Relaxed structures: F-43m ZnSe(110) on Cmcm Sr3Sn2O7(100)

3 cells of ZnSe(110) on 2 of Sr3Sn2O7(100), with [001] along [001]; the film is strained by +1.1% and −3.3% in the plane and +0.4% along its normal. The learned potential PET-MAD placed the film on the substrate, for up to three pairs of terminations. DFT then relaxed up to 6 Å on each side of the interface, with the rest of the substrate held and the rest of the film rigid, and the same atoms of each slab alone.

The interface (56 O, 30 Se, 16 Sn, 24 Sr and 30 Zn atoms), relaxed in r2SCAN+rVV10:
156
Lattice="5.7091 0 0 0 11.5818 0 0 0 53.76" pbc="T T F"
O 1.438 1.78 7.313
O 4.27 4.007 7.313
O 1.438 7.571 7.313
O 4.27 9.798 7.313
Sr 4.271 1.554 7.533
Sr 1.43 4.234 7.535
Sr 4.271 7.345 7.533
Sr 1.43 10.025 7.535
O 5.701 0.005 9.057
O 2.845 5.782 9.07
O 5.701 5.796 9.057
O 2.845 11.572 9.07
Sn 1.426 1.437 9.311
Sn 4.282 4.35 9.312
Sn 1.426 7.228 9.311
Sn 4.282 10.141 9.312
O 0.005 2.9 9.621
O 2.86 2.887 9.629
O 0.005 8.69 9.621
O 2.86 8.678 9.629
O 1.421 1.052 11.331
Sr 4.281 1.466 11.342
Sr 1.431 4.325 11.34
O 4.282 4.738 11.331
O 1.421 6.843 11.331
Sr 4.281 7.257 11.342
Sr 1.431 10.116 11.34
O 4.282 10.529 11.331
O 0 2.896 13.052
O 2.854 2.896 13.052
O 0 8.686 13.052
O 2.854 8.686 13.052
Sn 1.427 1.442 13.347
Sn 4.282 4.349 13.347
Sn 1.427 7.233 13.347
Sn 4.282 10.14 13.347
O 0 0 13.589
O 2.854 0 13.589
O 0 5.791 13.589
O 2.854 5.791 13.589
Sr 4.282 1.51 15.162
Sr 1.427 4.281 15.162
Sr 4.282 7.301 15.162
Sr 1.427 10.072 15.162
O 1.427 1.758 15.374
O 4.282 4.033 15.374
O 1.427 7.549 15.374
O 4.282 9.824 15.374
O 4.282 1.137 17.546
O 1.427 4.654 17.546
O 4.282 6.928 17.546
O 1.427 10.445 17.546
Sr 1.427 1.386 17.757
Sr 4.282 4.405 17.757
Sr 1.427 7.177 17.757
Sr 4.282 10.196 17.757
O 0 2.896 19.33
O 2.854 2.896 19.33
O 0 8.686 19.33
O 2.854 8.686 19.33
Sn 4.282 1.453 19.572
Sn 1.427 4.338 19.572
Sn 4.282 7.244 19.572
Sn 1.427 10.128 19.572
O 0 0 19.868
O 2.854 0 19.868
O 0 5.791 19.868
O 2.854 5.791 19.868
O 1.56 9.745 21.545
Sr 1.354 1.457 21.575
O 4.324 1.883 21.616
O 1.528 4.009 21.632
Sr 4.209 4.37 21.587
Sr 1.426 7.209 21.591
O 4.206 7.517 21.591
Sr 4.214 10.107 21.57
O 5.55 11.401 23.226
O 2.654 0.231 23.311
O 5.515 5.538 23.384
Sn 1.452 10.141 23.534
Sn 4.321 1.452 23.636
O 2.65 5.988 23.59
Sn 4.326 7.271 23.605
O 0.277 8.456 23.561
Sn 1.431 4.321 23.687
O 3.102 8.918 23.788
O 0.271 2.67 23.913
O 3.078 3.146 23.995
Sr 1.456 7.369 25.425
Sr 1.624 1.213 25.456
Sr 4.367 4.625 25.534
Sr 4.469 10.136 25.48
O 1.276 10.285 25.542
O 4.254 0.969 25.564
O 4.534 7.138 25.583
O 1.178 4.751 25.86
Zn 1.514 4.637 27.756
Se 2.923 2.698 28.127
Se 2.875 6.607 28.229
Se 2.892 10.446 28.307
Zn 1.709 8.51 28.946
Zn 1.753 0.826 28.954
Se 0.046 4.644 30.03
Zn 4.162 2.858 30.213
Zn 4.166 6.436 30.254
Zn 4.213 10.447 30.324
Se 5.6 0.845 30.382
Se 5.577 8.462 30.401
Zn 1.255 4.637 32.186
Zn 1.354 0.815 32.338
Se 2.807 2.749 32.262
Se 2.796 6.532 32.286
Zn 1.357 8.476 32.337
Se 2.783 10.438 32.311
Se 5.643 0.781 34.29
Zn 4.181 2.711 34.29
Se 5.643 4.641 34.29
Zn 4.181 6.572 34.29
Se 5.643 8.502 34.29
Zn 4.181 10.432 34.29
Zn 1.326 0.781 36.294
Se 2.788 2.711 36.294
Zn 1.326 4.641 36.294
Se 2.788 6.572 36.294
Zn 1.326 8.502 36.294
Se 2.788 10.432 36.294
Se 5.643 0.781 38.297
Zn 4.181 2.711 38.297
Se 5.643 4.641 38.297
Zn 4.181 6.572 38.297
Se 5.643 8.502 38.297
Zn 4.181 10.432 38.297
Zn 1.326 0.781 40.3
Se 2.788 2.711 40.3
Zn 1.326 4.641 40.3
Se 2.788 6.572 40.3
Zn 1.326 8.502 40.3
Se 2.788 10.432 40.3
Se 5.662 0.786 42.321
Zn 4.193 2.716 42.273
Se 5.662 4.646 42.321
Zn 4.193 6.577 42.273
Se 5.662 8.507 42.321
Zn 4.193 10.438 42.273
Se 2.779 2.719 44.27
Se 2.779 6.58 44.27
Se 2.779 10.44 44.27
Zn 1.306 0.789 44.393
Zn 1.306 4.65 44.393
Zn 1.306 8.51 44.393
Zn 4.59 2.719 45.809
Zn 4.59 6.58 45.809
Zn 4.59 10.44 45.809
Se 0.056 0.788 46.47
Se 0.056 4.649 46.47
Se 0.056 8.509 46.47

The strained slab of F-43m ZnSe(110) alone (30 Se and 30 Zn atoms), relaxed in r2SCAN+rVV10:
60
Lattice="5.7091 0 0 0 11.5818 0 0 0 32" pbc="T T F"
Se 2.921 2.705 6.825
Se 2.92 6.565 6.823
Se 2.92 10.426 6.824
Zn 1.746 0.774 7.486
Zn 1.747 4.635 7.485
Zn 1.747 8.496 7.487
Zn 4.171 2.705 8.901
Zn 4.169 6.566 8.902
Zn 4.168 10.424 8.903
Se 5.643 0.773 9.025
Se 5.644 4.636 9.025
Se 5.644 8.495 9.026
Zn 1.346 0.77 11.022
Se 2.816 2.7 10.975
Zn 1.347 4.632 11.023
Se 2.816 6.562 10.975
Zn 1.346 8.492 11.023
Se 2.816 10.421 10.975
Se 5.648 0.766 12.997
Zn 4.186 2.696 12.997
Se 5.648 4.626 12.997
Zn 4.186 6.557 12.997
Se 5.648 8.487 12.997
Zn 4.186 10.417 12.997
Zn 1.331 0.766 15
Se 2.794 2.696 15
Zn 1.331 4.626 15
Se 2.794 6.557 15
Zn 1.331 8.487 15
Se 2.794 10.417 15
Se 5.648 0.766 17.003
Zn 4.186 2.696 17.003
Se 5.648 4.626 17.003
Zn 4.186 6.557 17.003
Se 5.648 8.487 17.003
Zn 4.186 10.417 17.003
Zn 1.331 0.766 19.006
Se 2.794 2.696 19.006
Zn 1.331 4.626 19.006
Se 2.794 6.557 19.006
Zn 1.331 8.487 19.006
Se 2.794 10.417 19.006
Se 5.668 0.77 21.027
Zn 4.198 2.701 20.979
Se 5.668 4.631 21.027
Zn 4.198 6.562 20.979
Se 5.668 8.492 21.027
Zn 4.198 10.422 20.979
Se 2.784 2.704 22.976
Se 2.784 6.564 22.976
Se 2.784 10.425 22.976
Zn 1.311 0.774 23.099
Zn 1.311 4.635 23.099
Zn 1.311 8.495 23.099
Zn 4.596 2.704 24.515
Zn 4.596 6.564 24.515
Zn 4.596 10.425 24.515
Se 0.062 0.773 25.177
Se 0.062 4.634 25.177
Se 0.062 8.494 25.177
